Relaxed surfaces of Cu2MnSn (Fm-3m)

Miller indices refer to the conventional cell with roughly a = 6.2 Å. A slab's termination, or an adsorbate's site, needn't be the most stable one. Unless it was free, the lattice is the bulk crystal's, which may come from another functional.

A (100) slab (16 Cu, 8 Mn and 8 Sn atoms, net moment 33.7 μB), relaxed in r2SCAN with the first 12 atoms held:
32
Lattice="4.3842 0 0 0 8.7683 0 0 0 26.6803" pbc="T T F"
Sn 0 0 11.79
Mn 2.192 2.192 11.79
Sn 0 4.384 11.79
Mn 2.192 6.576 11.79
Cu 2.192 0 13.34
Cu 0 2.192 13.34
Cu 2.192 4.384 13.34
Cu 0 6.576 13.34
Mn 0 0 14.89
Sn 2.192 2.192 14.89
Mn 0 4.384 14.89
Sn 2.192 6.576 14.89
Sn 2.192 8.203 7.153
Cu 0 6.791 7.726
Sn 2.192 2.263 8.578
Mn 0 0.263 8.764
Mn 0 4.453 8.782
Cu 2.192 6.322 8.991
Cu 0 6.665 10.2
Cu 2.192 8.651 10.156
Cu 0 2.275 10.273
Cu 2.192 4.317 10.315
Cu 0 2.259 16.366
Cu 2.192 4.301 16.407
Cu 0 6.694 16.524
Cu 2.192 8.68 16.48
Cu 0 0.254 17.689
Mn 2.192 2.123 17.898
Mn 2.192 6.314 17.916
Sn 0 4.314 18.102
Cu 2.192 8.554 18.954
Sn 0 7.142 19.527

A (100) slab (8 Cu, 4 Mn and 4 Sn atoms, net moment 16.7 μB), relaxed in r2SCAN with the first 8 atoms held:
16
Lattice="4.3842 0 0 0 4.3842 0 0 0 25.1302" pbc="T T F"
Sn 0 0 10.24
Mn 2.192 2.192 10.24
Cu 2.192 0 11.79
Cu 0 2.192 11.79
Mn 0 0 13.34
Sn 2.192 2.192 13.34
Cu 2.192 0 14.89
Cu 0 2.192 14.89
Sn 2.192 2.192 7.007
Mn 0 0 7.225
Cu 2.192 0 8.668
Cu 0 2.192 8.668
Mn 2.192 2.192 16.438
Sn 0 0 16.49
Cu 2.192 0 17.85
Cu 0 2.192 17.85

A (110) slab (10 Cu, 5 Mn and 5 Sn atoms, net moment 21.1 μB), relaxed in r2SCAN with the first 4 atoms held:
20
Lattice="4.3842 0 0 0 6.2001 0 0 0 23.0483" pbc="T T F"
Mn 0 0 11.524
Cu 2.192 1.55 11.524
Sn 0 3.1 11.524
Cu 2.192 4.65 11.524
Sn 0 3.1 6.891
Mn 0 0 7.123
Cu 2.192 1.517 7.213
Cu 2.192 4.683 7.213
Cu 0 1.645 9.253
Mn 2.192 3.1 9.326
Cu 0 4.555 9.253
Sn 2.192 0 9.353
Sn 2.192 0 13.696
Mn 2.192 3.1 13.722
Cu 0 1.645 13.795
Cu 0 4.555 13.795
Cu 2.192 1.517 15.836
Cu 2.192 4.683 15.836
Mn 0 0 15.926
Sn 0 3.1 16.158

A (331) slab (32 Cu, 16 Mn and 16 Sn atoms, net moment 67.9 μB), relaxed in r2SCAN with the first 22 atoms held:
64
Lattice="8.7683 0 0 2.1921 9.555 0 0 0 25.6593" pbc="T T F"
Cu 2.192 2.514 11.052
Cu 6.576 2.514 11.052
Mn 4.384 1.006 11.407
Mn 8.768 1.006 11.407
Cu 4.384 9.052 11.763
Cu 8.768 9.052 11.763
Sn 2.192 7.543 12.118
Sn 6.576 7.543 12.118
Cu 4.384 6.035 12.474
Cu 8.768 6.035 12.474
Mn 2.192 4.526 12.83
Mn 6.576 4.526 12.83
Cu 4.384 3.017 13.185
Cu 8.768 3.017 13.185
Sn 2.192 1.509 13.541
Sn 6.576 1.509 13.541
Cu 0 0 13.896
Cu 4.384 0 13.896
Mn 4.384 8.046 14.252
Mn 8.768 8.046 14.252
Cu 2.192 6.538 14.608
Cu 6.576 6.538 14.608
Sn 2.172 6.405 7.458
Mn 2.166 9.409 7.453
Sn 6.542 6.379 7.678
Cu 4.331 7.839 7.815
Cu 8.764 7.83 7.801
Cu 4.33 5.022 8.306
Cu 8.77 5.069 8.32
Mn 2.16 3.557 8.498
Mn 6.562 3.566 8.518
Cu 8.748 2.156 8.817
Cu 4.361 2.194 8.948
Sn 2.207 0.61 9.091
Sn 6.527 0.606 9.097
Cu 6.559 8.544 9.333
Cu 2.207 8.323 9.679
Cu 2.18 5.661 10.142
Mn 4.464 7.021 10.116
Mn 8.692 7.049 10.117
Cu 6.591 5.516 10.316
Sn 8.798 4.022 10.715
Sn 4.351 4.064 10.742
Sn 4.417 4.988 14.917
Sn 8.739 5.03 14.944
Cu 2.177 3.536 15.343
Mn 4.304 2.031 15.543
Mn 8.844 2.003 15.542
Cu 6.589 3.391 15.517
Cu 6.562 0.729 15.98
Cu 2.209 0.508 16.326
Sn 2.241 8.446 16.563
Sn 6.561 8.442 16.568
Cu 4.407 6.858 16.711
Cu 8.789 6.896 16.842
Mn 2.206 5.487 17.141
Mn 6.608 5.495 17.162
Cu 8.767 3.983 17.34
Cu 4.438 4.03 17.354
Cu 4.437 1.213 17.844
Cu 8.772 1.222 17.858
Sn 2.226 2.673 17.981
Sn 6.597 2.647 18.202
Mn 8.794 9.198 18.206

A (211) slab (18 Cu, 9 Mn and 9 Sn atoms, net moment 37.8 μB), relaxed in r2SCAN with the first 12 atoms held:
36
Lattice="4.3842 0 0 0 10.7389 0 0 0 24.4048" pbc="T T F"
Mn 0 0 10.937
Cu 0 2.685 10.937
Sn 0 5.369 10.937
Cu 0 8.054 10.937
Sn 2.192 1.79 12.202
Cu 2.192 4.475 12.202
Mn 2.192 7.159 12.202
Cu 2.192 9.844 12.202
Cu 0 0.895 13.468
Mn 0 3.58 13.468
Cu 0 6.264 13.468
Sn 0 8.949 13.468
Sn 2.192 5.308 7.147
Mn 2.192 10.558 7.326
Cu 2.192 7.939 7.439
Cu 2.192 2.674 7.526
Cu 0 9.311 7.974
Sn 0 1.409 8.141
Cu 0 4.08 8.162
Mn 0 6.78 8.317
Cu 2.192 1.068 9.723
Cu 2.192 6.372 9.737
Sn 2.192 9.041 9.734
Mn 2.192 3.738 9.754
Cu 2.192 2.511 14.682
Sn 2.192 5.278 14.67
Cu 2.192 7.947 14.668
Mn 2.192 10.58 14.651
Mn 0 7.539 16.088
Cu 0 10.238 16.243
Sn 0 2.171 16.264
Cu 0 5.008 16.43
Cu 2.192 0.906 16.879
Cu 2.192 6.38 16.966
Mn 2.192 3.761 17.078
Sn 2.192 9.011 17.258
